Relaxed point defects in SiAs (P63/mmc)

Each is one defect in a periodic cell, named by the atoms that it adds and removes. Nearby atoms may have rearranged, and its site needn't be the most stable one. Unless it was free, the lattice is the bulk crystal's, which may come from another functional.

One Si vacancy (As28Si27, charge +2), loosely relaxed in r2SCAN+rVV10:
55
Lattice="7.3213 6.3404 0 -1.8303 9.5106 0 0 0 15.8129" pbc="T T T"
As -0.157 4.189 1.433
As 5.464 7.576 1.43
As 3.583 4.297 1.53
As 1.692 7.535 1.511
As 5.468 13.859 1.518
As 3.435 10.666 1.554
As 1.197 1.489 2.433
Si 1.676 5.329 2.533
Si 5.38 11.665 2.547
Si 5.446 5.427 2.552
Si 3.603 8.501 2.569
Si -0.109 8.565 2.745
Si 1.689 11.757 2.783
Si 0.32 1.983 4.781
Si 1.858 5.301 4.891
Si 5.537 5.29 4.91
Si 3.73 8.457 4.917
Si 5.536 11.601 4.896
Si 0.073 8.465 5.104
Si 1.901 11.616 5.119
As 0.086 4.114 5.859
As 5.694 7.439 5.86
As 3.711 4.293 6.025
As 1.949 7.352 6.047
As 5.524 13.691 6.028
As 3.789 10.53 6.066
As 0.111 10.544 6.257
As 0.013 2.075 9.722
As 5.511 5.242 9.745
As 0.014 8.402 9.749
As 1.843 5.247 9.753
As 3.675 8.419 9.754
As 1.858 11.583 9.756
As 5.502 11.582 9.763
Si 0.031 4.173 10.814
Si 3.693 4.186 10.822
Si 1.864 7.352 10.829
Si 5.526 7.353 10.808
Si 0.027 10.521 10.799
Si 3.696 10.517 10.848
Si 5.521 13.691 10.836
Si 0.014 4.177 13.171
Si 3.671 4.187 13.184
Si 1.845 7.356 13.198
Si 5.526 7.357 13.165
Si 0.022 10.533 13.153
Si 3.671 10.534 13.223
Si 5.514 13.704 13.204
As 0.018 2.071 14.246
As 1.819 5.241 14.249
As 5.486 5.259 14.253
As 0.009 8.44 14.259
As 3.685 8.399 14.256
As 1.811 11.595 14.267
As 5.511 11.584 14.269

One Si vacancy (As28Si27, charge -2), loosely relaxed in r2SCAN+rVV10:
55
Lattice="7.3213 6.3404 0 -1.8303 9.5106 0 0 0 15.8129" pbc="T T T"
As -0.005 4.25 1.635
As 3.703 4.322 1.706
As 1.911 7.527 1.676
As 3.637 10.623 1.696
As 5.496 13.898 1.702
As 5.806 7.712 2.233
As -0.237 10.825 2.158
Si 1.765 5.37 2.636
Si 5.525 11.727 2.634
Si 5.491 5.411 2.837
Si 0.046 8.554 2.787
Si 1.832 11.708 2.808
Si 3.693 8.544 2.85
Si -0.03 1.9 4.283
Si 1.816 5.258 4.991
Si 5.479 11.583 4.983
Si 0.028 8.409 5.141
Si 5.483 5.235 5.178
Si 3.654 8.396 5.19
Si 1.824 11.585 5.159
As 0.002 3.911 5.716
As -0.132 10.588 6.023
As 5.656 7.422 6.056
As 3.622 4.204 6.202
As 1.827 7.294 6.244
As 3.702 10.544 6.21
As 5.533 13.637 6.193
As -0.015 2.11 9.605
As 1.8 5.26 9.639
As 5.475 5.264 9.616
As -0.017 8.435 9.619
As 3.643 8.429 9.615
As 1.813 11.609 9.616
As 5.486 11.597 9.637
Si 3.66 4.207 10.718
Si 1.826 7.376 10.723
Si 5.497 7.378 10.704
Si -0.007 10.549 10.707
Si 3.655 10.54 10.715
Si 5.488 13.714 10.722
Si -0.003 4.197 10.751
Si -0.006 4.201 13.104
Si 3.66 4.208 13.068
Si 1.829 7.378 13.073
Si 5.498 7.381 13.054
Si -0.008 10.553 13.057
Si 3.653 10.552 13.065
Si 5.491 13.716 13.074
As -0.016 2.082 14.185
As 1.816 5.27 14.184
As 5.475 5.277 14.158
As 3.656 8.436 14.151
As -0.014 8.45 14.159
As 1.805 11.605 14.16
As 5.468 11.61 14.185

One Si vacancy (As28Si27, charge -1, atomic moments summing to 0.5 μB), loosely relaxed in r2SCAN+rVV10:
55
Lattice="7.3213 6.3404 0 -1.8303 9.5106 0 0 0 15.8129" pbc="T T T"
As -0.007 4.294 1.581
As 1.882 7.52 1.645
As 3.725 4.333 1.684
As 3.602 10.597 1.678
As 5.51 13.891 1.664
As 5.82 7.772 2.249
As -0.245 10.86 2.156
Si 1.808 5.359 2.671
Si 5.472 11.708 2.656
Si 5.524 5.421 2.818
Si 0.037 8.561 2.779
Si 1.837 11.717 2.815
Si 3.667 8.52 2.854
Si -0.019 1.868 4.352
Si 1.821 5.255 5.019
Si 5.48 11.579 5
Si 0.034 8.42 5.137
Si 5.49 5.247 5.165
Si 3.653 8.395 5.195
Si 1.832 11.59 5.161
As 0.004 3.912 5.729
As -0.115 10.586 6.048
As 5.651 7.418 6.073
As 3.638 4.212 6.199
As 1.823 7.298 6.245
As 3.701 10.544 6.215
As 5.535 13.647 6.175
As -0.017 2.1 9.603
As 1.804 5.257 9.637
As 5.474 5.262 9.621
As -0.02 8.435 9.63
As 3.643 8.432 9.625
As 1.812 11.604 9.626
As 5.48 11.598 9.632
Si -0.006 4.191 10.732
Si 3.658 4.203 10.718
Si 1.826 7.371 10.72
Si 5.495 7.375 10.707
Si -0.011 10.549 10.714
Si 3.658 10.542 10.719
Si 5.486 13.71 10.72
Si -0.006 4.193 13.082
Si 3.66 4.201 13.07
Si 1.827 7.378 13.071
Si 5.493 7.376 13.057
Si -0.007 10.548 13.064
Si 3.652 10.542 13.072
Si 5.489 13.722 13.073
As -0.019 2.082 14.177
As 1.814 5.265 14.158
As 5.472 5.274 14.16
As -0.014 8.444 14.164
As 3.652 8.43 14.158
As 1.806 11.602 14.164
As 5.47 11.608 14.158

One As vacancy (As27Si28, charge +1), loosely relaxed in r2SCAN+rVV10:
55
Lattice="7.3213 6.3404 0 -1.8303 9.5106 0 0 0 15.8129" pbc="T T T"
As 3.675 4.246 1.715
As 0.013 4.252 1.703
As 1.841 7.421 1.711
As 5.495 7.412 1.71
As 0.017 10.584 1.708
As 3.67 10.587 1.708
As 5.503 13.757 1.714
Si -0.002 2.138 2.774
Si 1.829 5.309 2.789
Si 5.49 5.306 2.799
Si -0.004 8.478 2.795
Si 3.658 8.48 2.795
Si 1.829 11.647 2.795
Si 5.489 11.646 2.79
Si -0.002 2.138 5.122
Si 1.827 5.307 5.145
Si 5.488 11.641 5.147
Si 5.494 5.311 5.152
Si 0 8.479 5.151
Si 3.661 8.476 5.154
Si 1.825 11.647 5.153
As 0.012 4.236 6.221
As 3.673 4.25 6.227
As 1.842 7.415 6.231
As 5.515 7.423 6.228
As -0.001 10.593 6.225
As 3.67 10.588 6.233
As 5.505 13.75 6.228
As 5.59 5.279 9.54
As 1.778 11.667 9.538
As 1.769 5.211 9.552
As 3.707 8.349 9.584
As -0.077 8.596 9.553
As 5.6 11.399 9.567
Si 3.689 4.279 10.632
Si 1.739 7.394 10.648
Si 3.63 10.523 10.642
Si 5.577 13.629 10.632
Si 1.563 1.402 10.693
Si 0.141 3.855 10.715
Si 5.477 7.302 10.787
Si 3.681 4.237 12.987
Si 1.819 7.382 12.996
Si -0.051 10.613 13.039
Si 3.647 10.552 12.991
Si 5.524 13.693 12.98
Si 0.023 4.129 13.06
Si 5.547 7.4 13.136
As 5.517 5.232 14.09
As 1.831 5.273 14.085
As 3.63 8.445 14.09
As -0.011 8.464 14.068
As 1.819 11.638 14.081
As 5.491 11.589 14.063
As 0.004 2.105 14.287

One As vacancy (As27Si28, charge -1), relaxed in r2SCAN+rVV10:
55
Lattice="7.3213 6.3404 0 -1.8303 9.5106 0 0 0 15.8129" pbc="T T T"
As 3.675 4.241 1.723
As 0.015 4.25 1.709
As 1.844 7.409 1.717
As 5.499 7.408 1.709
As 0.027 10.575 1.709
As 3.68 10.583 1.716
As 5.505 13.749 1.72
Si 0.004 2.131 2.781
Si 1.83 5.301 2.814
Si 5.493 5.304 2.812
Si 0.001 8.47 2.811
Si 3.66 8.472 2.809
Si 1.835 11.641 2.81
Si 5.494 11.641 2.814
Si 0.002 2.137 5.127
Si 1.833 5.298 5.165
Si 5.499 5.304 5.162
Si 0 8.471 5.162
Si 3.662 8.473 5.16
Si 1.832 11.649 5.161
Si 5.493 11.642 5.166
As 0.015 4.228 6.25
As 5.519 7.422 6.238
As 0.004 10.59 6.238
As 3.681 4.247 6.257
As 1.845 7.41 6.251
As 3.674 10.582 6.252
As 5.508 13.751 6.259
As 1.658 5.099 9.615
As 5.598 5.513 9.616
As 3.583 8.418 9.597
As -0.069 8.632 9.62
As 5.57 11.468 9.642
As 1.849 11.736 9.583
Si 0 3.378 10.638
Si 3.706 4.383 10.601
Si 1.704 7.341 10.633
Si 3.63 10.579 10.624
Si 5.516 13.708 10.622
Si 5.624 7.764 10.683
Si -0.109 10.928 10.713
Si 0.005 4.021 12.933
Si 3.681 4.221 12.954
Si 1.809 7.344 12.971
Si 5.535 7.409 13.038
Si 3.632 10.529 12.98
Si 5.507 13.698 12.969
Si 0.013 10.573 13.053
As 1.782 5.207 13.999
As 5.516 11.545 13.993
As 5.494 5.259 14.059
As -0.003 8.42 14.08
As 3.623 8.415 14.077
As 1.847 11.643 14.106
As 0.003 2.055 14.252

One As vacancy (As27Si28, charge -3), relaxed in r2SCAN+rVV10:
55
Lattice="7.3213 6.3404 0 -1.8303 9.5106 0 0 0 15.8129" pbc="T T T"
As 5.507 13.724 1.749
As 0.019 4.235 1.762
As 3.676 4.218 1.758
As 1.842 7.382 1.762
As 5.506 7.386 1.752
As 0.022 10.565 1.751
As 3.683 10.561 1.763
Si 0.003 2.108 2.82
Si 5.5 5.265 2.836
Si -0.006 8.446 2.835
Si 3.658 8.44 2.836
Si 1.835 11.613 2.847
Si 1.844 5.269 2.854
Si 5.483 11.618 2.853
Si -0.002 2.124 5.154
Si 1.848 5.275 5.192
Si 5.511 5.271 5.171
Si 3.657 8.447 5.176
Si -0.005 8.458 5.178
Si 1.824 11.624 5.187
Si 5.48 11.62 5.193
As 5.519 7.404 6.237
As 0.019 4.219 6.275
As 3.693 4.235 6.27
As 1.839 7.405 6.259
As -0.006 10.582 6.256
As 3.673 10.557 6.27
As 5.517 13.739 6.275
As 1.693 5.187 9.624
As 5.597 5.529 9.59
As 3.627 8.492 9.58
As -0.048 8.633 9.619
As 1.818 11.751 9.592
As 5.577 11.543 9.66
Si -0.007 3.32 10.481
Si 3.709 4.418 10.568
Si 1.78 7.392 10.604
Si 3.645 10.634 10.598
Si 5.504 13.763 10.619
Si 5.634 7.731 10.69
Si -0.144 10.897 10.683
Si -0.007 4.008 12.787
Si 3.684 4.254 12.919
Si 1.812 7.374 12.942
Si 5.49 7.402 13.027
Si 0.004 10.581 13.017
Si 3.632 10.556 12.954
Si 5.501 13.734 12.964
As 1.746 5.205 13.919
As 5.544 11.551 13.934
As 5.48 5.262 14.086
As 0 8.446 14.074
As 3.607 8.45 14.085
As 1.834 11.674 14.07
As -0.015 2.085 14.192

One interstitial Si atom (As28Si29, charge +2), relaxed in r2SCAN+rVV10:
57
Lattice="7.3213 6.3404 0 -1.8303 9.5106 0 0 0 15.8129" pbc="T T T"
Si 5.483 15.837 -0.001
As 1.804 7.386 1.637
As 3.669 10.559 1.61
As 0.029 4.2 1.656
As 3.677 4.25 1.651
As 5.528 7.369 1.749
As -0.027 10.535 1.758
As 5.5 13.769 1.776
Si 3.596 8.468 2.723
Si 1.87 11.65 2.725
Si 5.49 11.569 2.731
Si -0.008 2.146 2.837
Si 1.827 5.285 2.763
Si 5.453 5.268 2.841
Si 0.032 8.435 2.844
Si 1.825 5.288 5.117
Si 3.651 8.462 5.089
Si 1.817 11.638 5.086
Si 5.486 11.637 5.093
Si -0.002 2.132 5.177
Si 5.469 5.291 5.181
Si 0.003 8.454 5.182
As 3.646 4.209 6.216
As -0.002 4.258 6.214
As 1.864 7.391 6.212
As 5.48 7.42 6.215
As 0.027 10.581 6.218
As 3.662 10.574 6.151
As 5.494 13.722 6.218
As -0.004 2.134 9.593
As 5.461 5.274 9.595
As 0.013 8.434 9.595
As 3.625 8.463 9.598
As 1.841 11.646 9.597
As 5.489 11.597 9.595
As 1.827 5.28 9.656
Si 5.486 7.402 10.629
Si 0.019 10.562 10.633
Si 5.494 13.723 10.631
Si 0.002 4.221 10.716
Si 3.67 4.218 10.726
Si 1.84 7.391 10.722
Si 3.663 10.565 10.692
Si 5.46 7.426 12.969
Si 0.033 10.587 12.973
Si 3.664 10.571 13.047
Si 5.497 13.707 12.97
Si 3.618 4.202 13.087
Si -0.003 4.282 13.077
Si 1.892 7.386 13.088
As -0.01 2.087 14.042
As 5.517 5.322 14.048
As -0.042 8.483 14.062
As 1.818 5.293 14.198
As 3.684 8.47 14.173
As 1.813 11.602 14.161
As 5.462 11.656 14.154

One interstitial Si atom (As28Si29, charge +4), relaxed in r2SCAN+rVV10:
57
Lattice="7.3213 6.3404 0 -1.8303 9.5106 0 0 0 15.8129" pbc="T T T"
Si 1.835 11.635 0.373
As -0.043 4.217 1.57
As 1.864 7.351 1.566
As 5.51 7.387 1.574
As 5.529 13.768 1.576
As 0.129 10.641 1.945
As 3.546 10.635 1.926
As 3.674 4.07 1.958
Si 1.726 5.28 2.731
Si 5.564 5.317 2.744
Si 0.052 8.368 2.733
Si 3.656 8.365 2.731
Si 5.528 11.705 2.732
Si -0.071 2.168 2.751
Si 1.831 11.611 3.277
Si 0.001 2.123 5.128
Si 1.831 5.273 5.11
Si 5.478 5.273 5.126
Si -0.002 8.469 5.117
Si 3.655 8.469 5.112
Si 5.472 11.614 5.116
Si 1.826 11.62 5.57
As 0.012 4.241 6.184
As 1.84 7.395 6.159
As 5.496 7.391 6.165
As 5.502 13.728 6.164
As 3.661 4.346 6.33
As -0.099 10.5 6.334
As 3.771 10.497 6.334
As -0.031 2.114 9.584
As 1.801 5.286 9.567
As 5.493 5.293 9.582
As -0.016 8.44 9.574
As 3.653 8.427 9.583
As 1.816 11.617 9.6
As 5.486 11.619 9.566
Si 3.658 4.24 10.612
Si 3.677 10.544 10.62
Si -0.02 10.551 10.622
Si -0.001 4.221 10.66
Si 1.828 7.388 10.657
Si 5.494 7.388 10.686
Si 5.491 13.719 10.654
Si 0.013 4.216 13.016
Si 3.662 4.368 12.966
Si 1.827 7.398 13.013
Si -0.127 10.486 12.979
Si 3.792 10.481 12.972
Si 5.485 13.716 13.011
Si 5.497 7.39 13.053
As 1.824 11.62 13.734
As -0.015 2.125 14.144
As 1.811 5.29 14.121
As 5.493 5.272 14.131
As -0.022 8.433 14.123
As 3.636 8.441 14.136
As 5.495 11.62 14.125

One interstitial Si atom (As28Si29, charge -2), relaxed in r2SCAN+rVV10:
57
Lattice="7.3213 6.3404 0 -1.8303 9.5106 0 0 0 15.8129" pbc="T T T"
Si -0.001 0.005 0
As 5.475 13.604 1.611
As -0.006 4.076 1.749
As 3.652 4.056 1.719
As 1.8 7.241 1.71
As 5.531 7.225 1.722
As -0.036 10.387 1.75
As 3.738 10.41 1.713
Si -0.012 1.982 2.822
Si 1.825 5.124 2.796
Si 5.475 5.092 2.777
Si -0.051 8.252 2.781
Si 3.576 8.323 2.807
Si 1.918 11.438 2.799
Si 5.495 11.476 2.863
Si 1.821 5.121 5.134
Si 5.479 5.101 5.121
Si -0.03 8.26 5.119
Si 3.606 8.318 5.136
Si 1.862 11.478 5.12
Si -0.007 1.951 5.161
Si 5.463 11.408 5.184
As 3.652 4.068 6.22
As 1.819 7.224 6.215
As 5.475 7.227 6.192
As 0.028 10.383 6.184
As 5.48 13.561 6.232
As 0.033 4.056 6.253
As 3.619 10.387 6.289
As 1.871 5.467 9.519
As 0.009 2.293 9.578
As 5.462 5.47 9.627
As 0.013 8.628 9.618
As 3.67 8.63 9.599
As 1.835 11.785 9.591
As 5.455 11.799 9.557
Si 0.026 4.447 10.625
Si 3.627 4.375 10.689
Si 1.881 7.535 10.674
Si 5.52 7.594 10.693
Si 3.668 10.735 10.677
Si 0.009 10.753 10.691
Si 5.496 13.903 10.652
Si -0.008 4.377 12.945
Si 3.572 4.417 13.01
Si 1.914 7.533 13.003
Si 5.538 7.601 13.031
Si 3.664 10.726 13.015
Si 0.013 10.762 13.034
Si 5.501 13.871 12.991
As 1.75 5.445 14.093
As 5.523 5.466 14.062
As -0.04 8.629 14.089
As 3.689 8.612 14.104
As 1.838 11.799 14.09
As 5.494 11.776 14.062
As 0.013 2.249 14.202

One interstitial Si atom (As28Si29, charge -4), loosely relaxed in r2SCAN+rVV10:
57
Lattice="7.3213 6.3404 0 -1.8303 9.5106 0 0 0 15.8129" pbc="T T T"
As -1.362 9.878 0.244
As 3.498 4.183 1.845
As 1.694 7.302 1.781
As 5.352 7.386 1.824
As 5.323 13.608 1.787
As -0.165 4.152 1.9
As 3.573 10.481 1.872
Si -0.204 10.466 2.169
Si 5.347 5.245 2.862
Si -0.166 8.281 2.901
Si 3.446 8.369 2.947
Si 1.726 11.564 2.893
Si -0.205 2.085 3.044
Si 1.637 5.241 2.96
Si 5.356 11.565 3.027
Si -0.136 7.314 4.964
Si 5.343 5.233 5.204
Si 1.597 11.532 5.25
Si 1.559 5.249 5.284
Si 3.447 8.379 5.281
Si -0.128 2.052 5.38
Si 5.264 11.53 5.354
As 3.545 4.136 6.244
As -0.146 10.381 6.209
As 5.308 7.326 6.327
As -0.198 4.152 6.427
As 1.731 7.282 6.442
As 3.392 10.472 6.362
As 5.28 13.66 6.351
As 2.091 5.387 9.446
As 0.203 2.236 9.574
As 0.21 8.574 9.582
As 3.908 8.603 9.564
As 2.016 11.712 9.59
As 5.627 11.804 9.571
As 5.701 5.431 9.657
Si 3.85 4.33 10.649
Si 0.219 4.424 10.571
Si 2.107 7.471 10.591
Si 5.724 7.565 10.723
Si 0.192 10.68 10.707
Si 3.875 10.69 10.681
Si 5.738 13.881 10.728
Si 0.187 4.39 12.873
Si 2.035 7.523 12.901
Si 3.82 4.378 12.977
Si 3.879 10.692 13.017
Si 5.728 7.572 13.065
Si 0.206 10.695 13.056
Si 5.72 13.879 13.08
As 1.969 5.431 14.018
As 5.646 5.415 14.08
As 3.832 8.569 14.065
As 5.713 11.741 14.083
As 2.036 11.776 14.075
As 0.223 2.311 14.166
As 0.194 8.609 14.232

One interstitial Si atom (As28Si29, charge +1, atomic moments summing to 0.4 μB), relaxed in r2SCAN+rVV10:
57
Lattice="7.3213 6.3404 0 -1.8303 9.5106 0 0 0 15.8129" pbc="T T T"
Si 5.487 15.841 -0.001
As 3.677 10.564 1.632
As 0.027 4.215 1.672
As 3.668 4.24 1.669
As 1.801 7.392 1.665
As 5.515 7.384 1.721
As -0.016 10.551 1.738
As 5.49 13.782 1.769
Si 5.488 11.587 2.737
Si -0.009 2.139 2.81
Si 1.831 5.284 2.772
Si 5.438 5.285 2.824
Si 0.022 8.455 2.829
Si 3.582 8.479 2.758
Si 1.891 11.64 2.762
Si 1.821 5.304 5.123
Si 3.627 8.48 5.109
Si 5.479 11.646 5.096
Si 1.842 11.653 5.107
Si -0.005 2.132 5.153
Si 5.465 5.306 5.165
Si 0.002 8.467 5.17
As 3.645 4.234 6.224
As -0.006 4.255 6.201
As 1.847 7.401 6.233
As 5.479 7.432 6.208
As 0.025 10.592 6.21
As 3.671 10.583 6.194
As 5.489 13.74 6.212
As 0 2.115 9.599
As 1.818 5.272 9.616
As 5.463 5.263 9.601
As 0.011 8.422 9.604
As 3.643 8.454 9.578
As 1.842 11.621 9.588
As 5.494 11.598 9.606
Si 5.487 7.388 10.642
Si 0.023 10.548 10.648
Si 0.009 4.21 10.713
Si 3.646 4.202 10.704
Si 1.863 7.375 10.701
Si 3.668 10.551 10.687
Si 5.493 13.72 10.656
Si 3.596 4.214 13.049
Si 5.469 7.401 12.983
Si 0.048 10.57 12.989
Si 3.658 10.57 13.038
Si 5.499 13.714 12.998
Si 0.001 4.266 13.073
Si 1.906 7.374 13.052
As -0.001 2.075 14.047
As 5.506 5.303 14.071
As -0.026 8.47 14.089
As 3.686 8.462 14.145
As 1.822 11.614 14.141
As 5.463 11.64 14.137
As 1.81 5.29 14.179

One interstitial Si atom (As28Si29, charge +3, atomic moments summing to 0.5 μB), relaxed in r2SCAN+rVV10:
57
Lattice="7.3213 6.3404 0 -1.8303 9.5106 0 0 0 15.8129" pbc="T T T"
Si 1.862 11.539 0.35
As -0.03 4.202 1.632
As 1.87 7.365 1.615
As 5.508 7.385 1.638
As 5.535 13.734 1.624
As 3.678 4.063 1.915
As 0.069 10.614 1.929
As 3.634 10.612 1.946
Si -0.084 2.158 2.826
Si 1.751 5.273 2.751
Si 5.558 5.29 2.758
Si 0.04 8.361 2.772
Si 3.663 8.366 2.79
Si 5.576 11.692 2.822
Si 1.833 11.581 3.204
Si 1.831 5.273 5.13
Si 5.485 5.274 5.133
Si -0.006 8.455 5.143
Si -0.017 2.132 5.186
Si 3.651 8.451 5.154
Si 5.502 11.635 5.183
Si 1.831 11.619 5.5
As 1.83 7.384 6.207
As 5.489 7.377 6.213
As 5.495 13.752 6.227
As 0.027 4.245 6.251
As 3.671 4.324 6.314
As -0.074 10.51 6.323
As 3.756 10.509 6.327
As 1.793 5.298 9.54
As 5.496 5.302 9.548
As 5.486 11.628 9.547
As -0.037 2.119 9.559
As -0.021 8.441 9.551
As 3.648 8.427 9.557
As 1.809 11.622 9.573
Si -0.002 4.225 10.641
Si 3.656 4.253 10.574
Si 1.822 7.395 10.641
Si 3.673 10.548 10.591
Si -0.027 10.553 10.6
Si 5.484 13.728 10.64
Si 5.489 7.392 10.664
Si 3.655 4.382 12.918
Si -0.121 10.505 12.949
Si 3.769 10.502 12.937
Si 0.004 4.226 12.995
Si 1.821 7.407 12.995
Si 5.491 7.402 13.029
Si 5.48 13.728 12.995
As 1.816 11.654 13.692
As -0.018 2.132 14.118
As 1.809 5.296 14.094
As 5.48 5.283 14.104
As -0.026 8.451 14.101
As 3.631 8.46 14.11
As 5.482 11.627 14.099

One interstitial Si atom (As28Si29, charge -1, atomic moments summing to 0.4 μB), relaxed in r2SCAN+rVV10:
57
Lattice="7.3213 6.3404 0 -1.8303 9.5106 0 0 0 15.8129" pbc="T T T"
As 0.005 4.14 1.736
As 3.653 4.127 1.717
As 1.797 7.304 1.705
As 5.525 7.29 1.721
As -0.027 10.455 1.741
As 3.707 10.472 1.694
As 5.479 13.661 1.693
Si -0.007 2.043 2.814
Si 1.828 5.193 2.801
Si 5.456 5.172 2.8
Si -0.025 8.343 2.806
Si 3.571 8.386 2.804
Si 1.91 11.516 2.813
Si 5.482 11.514 2.828
Si 1.82 5.208 5.143
Si 5.466 5.201 5.144
Si -0.015 8.365 5.147
Si 3.603 8.4 5.138
Si 1.864 11.562 5.139
Si -0.012 2.044 5.157
Si 5.463 11.522 5.162
As 0.012 4.151 6.241
As 3.649 4.153 6.24
As 1.823 7.308 6.24
As 5.476 7.326 6.204
As 0.016 10.489 6.204
As 5.48 13.655 6.229
As 3.648 10.476 6.278
As 1.841 5.377 9.531
As 0.009 2.2 9.581
As 5.471 5.366 9.607
As 0.013 8.528 9.608
As 3.666 8.544 9.57
As 1.839 11.701 9.572
As 5.476 11.703 9.571
Si 0.026 4.332 10.648
Si 3.624 4.292 10.672
Si 1.886 7.453 10.672
Si 5.505 7.49 10.664
Si 3.669 10.644 10.667
Si 0.022 10.654 10.667
Si 5.499 13.811 10.654
Si 0.006 4.34 12.983
Si 3.577 4.337 12.998
Si 1.918 7.468 13.007
Si 5.513 7.512 13.005
Si 0.033 10.682 13.011
Si 3.661 10.661 13.01
Si 5.497 13.811 12.997
As 0.01 2.194 14.117
As 1.78 5.382 14.116
As 5.516 5.399 14.069
As -0.036 8.565 14.09
As 3.691 8.55 14.105
As 1.837 11.726 14.095
As 5.484 11.715 14.075
Si 7.319 6.341 15.811

One interstitial Si atom (As28Si29, charge -3, atomic moments summing to 0.4 μB), loosely relaxed in r2SCAN+rVV10:
57
Lattice="7.3213 6.3404 0 -1.8303 9.5106 0 0 0 15.8129" pbc="T T T"
As -1.023 10.084 0.512
As 1.748 7.273 1.657
As 5.383 7.391 1.709
As 5.219 13.564 1.672
As -0.151 4.196 1.775
As 3.48 4.204 1.765
As 3.572 10.491 1.791
Si -0.197 8.231 2.604
Si 5.322 5.272 2.785
Si 1.622 5.248 2.916
Si 3.451 8.375 2.856
Si -0.146 10.498 2.922
Si 1.854 11.658 2.911
Si -0.29 2.173 2.955
Si 5.368 11.554 2.957
Si -0.162 7.151 4.641
Si 5.368 5.286 5.137
Si 3.432 8.4 5.197
Si 1.78 11.694 5.243
Si -0.269 2.206 5.291
Si 1.672 5.216 5.262
Si 5.29 11.566 5.306
As -0.152 10.412 5.584
As 1.616 7.349 6.247
As 5.371 13.749 6.197
As 3.624 4.239 6.324
As 5.276 7.354 6.297
As -0.158 4.236 6.426
As 3.456 10.468 6.364
As 2.026 5.352 9.559
As 0.178 8.55 9.615
As 3.878 8.57 9.606
As 0.195 2.184 9.653
As 5.685 5.386 9.664
As 1.993 11.703 9.651
As 5.646 11.747 9.651
Si 0.195 4.336 10.696
Si 3.843 4.315 10.713
Si 2.061 7.463 10.657
Si 5.684 7.5 10.749
Si 3.846 10.662 10.727
Si 0.196 10.63 10.773
Si 5.707 13.848 10.771
Si 0.18 4.336 13.028
Si 3.828 4.35 13.048
Si 1.974 7.502 12.979
Si 5.668 7.511 13.097
Si 0.202 10.644 13.127
Si 3.845 10.667 13.069
Si 5.708 13.863 13.124
As 1.982 5.408 14.1
As 3.796 8.543 14.115
As 5.674 11.721 14.143
As 0.187 2.221 14.205
As 5.647 5.393 14.164
As 2.017 11.748 14.153
As 0.163 8.583 14.321

One interstitial As atom (As29Si28, charge +1), relaxed in r2SCAN+rVV10:
57
Lattice="7.3213 6.3404 0 -1.8303 9.5106 0 0 0 15.8129" pbc="T T T"
As 3.814 4.34 1.719
As 0.139 4.377 1.697
As 5.593 7.511 1.699
As 5.631 13.856 1.745
As 1.962 7.562 1.821
As 0.171 10.675 1.829
As 3.865 10.719 1.769
Si 0.043 2.279 2.782
Si 1.963 5.374 2.797
Si 5.621 5.409 2.818
Si 3.817 8.611 2.848
Si 2.011 11.774 2.844
Si 0.08 8.555 2.891
Si 5.696 11.772 2.902
Si 0.099 2.26 5.141
Si 1.94 5.416 5.155
Si 5.601 5.421 5.166
Si 0.096 8.585 5.229
Si 3.781 8.6 5.188
Si 1.961 11.774 5.186
Si 5.638 11.79 5.229
As 5.626 7.529 6.247
As 0.119 10.725 6.234
As 0.144 4.344 6.268
As 3.782 4.374 6.252
As 1.963 7.516 6.254
As 3.794 10.706 6.269
As 5.588 13.894 6.314
As -0.135 8.354 9.548
As 5.398 11.539 9.513
As -0.149 2.04 9.562
As 1.716 5.199 9.609
As 5.339 5.218 9.579
As 3.541 8.342 9.584
As 1.7 11.566 9.584
Si -0.136 10.469 10.605
Si 3.574 10.483 10.581
Si 5.343 13.634 10.613
Si -0.116 4.142 10.661
Si 3.551 4.143 10.706
Si 1.701 7.32 10.661
Si 5.392 7.308 10.691
Si -0.216 10.444 12.937
Si 3.614 10.487 12.914
Si 5.296 13.651 12.941
Si -0.133 4.166 13.01
Si 1.665 7.325 13.007
Si 5.428 7.308 13.049
Si 3.527 4.225 13.073
As 1.682 11.472 13.907
As 3.495 8.415 14.045
As -0.108 2.063 14.127
As 1.661 5.238 14.132
As 5.367 5.206 14.147
As -0.198 8.377 14.078
As 5.345 11.561 14.089
As 1.794 9.713 15.793

One interstitial As atom (As29Si28, charge +3), relaxed in r2SCAN+rVV10:
57
Lattice="7.3213 6.3404 0 -1.8303 9.5106 0 0 0 15.8129" pbc="T T T"
As 5.483 15.834 0
As 0.037 4.192 1.641
As 3.691 4.271 1.642
As 1.792 7.385 1.638
As 3.667 10.569 1.59
As 5.537 7.37 1.814
As -0.035 10.537 1.818
As 5.5 13.795 1.844
Si 3.58 8.484 2.713
Si 5.498 11.553 2.716
Si 1.881 11.675 2.714
Si 1.826 5.281 2.763
Si -0.007 2.171 2.88
Si 5.439 5.27 2.89
Si 0.052 8.436 2.889
Si 1.824 5.301 5.122
Si 3.653 8.459 5.087
Si 1.807 11.642 5.085
Si 5.489 11.648 5.088
Si -0.005 2.14 5.215
Si 5.461 5.297 5.226
Si 0.013 8.458 5.223
As 3.662 10.579 6.125
As 3.628 4.204 6.227
As -0.004 4.278 6.22
As 1.881 7.394 6.233
As 5.47 7.433 6.242
As 0.031 10.591 6.241
As 5.496 13.719 6.233
As -0.006 2.135 9.578
As 5.456 5.266 9.569
As 0.018 8.424 9.569
As 3.608 8.461 9.578
As 5.494 11.575 9.586
As 1.859 11.651 9.588
As 1.829 5.276 9.685
Si 5.476 7.398 10.589
Si 0.026 10.558 10.59
Si 5.493 13.713 10.59
Si 0.001 4.208 10.721
Si 3.683 4.215 10.728
Si 1.836 7.396 10.723
Si 3.666 10.554 10.688
Si 5.44 7.426 12.923
Si 0.044 10.587 12.927
Si 5.499 13.68 12.924
Si 3.663 10.573 13.047
Si 3.605 4.179 13.099
Si -0.009 4.297 13.091
Si 1.909 7.368 13.096
As -0.012 2.064 13.978
As 5.528 5.317 13.983
As -0.05 8.481 13.995
As 1.82 5.285 14.221
As 3.695 8.469 14.173
As 1.799 11.582 14.169
As 5.453 11.662 14.167
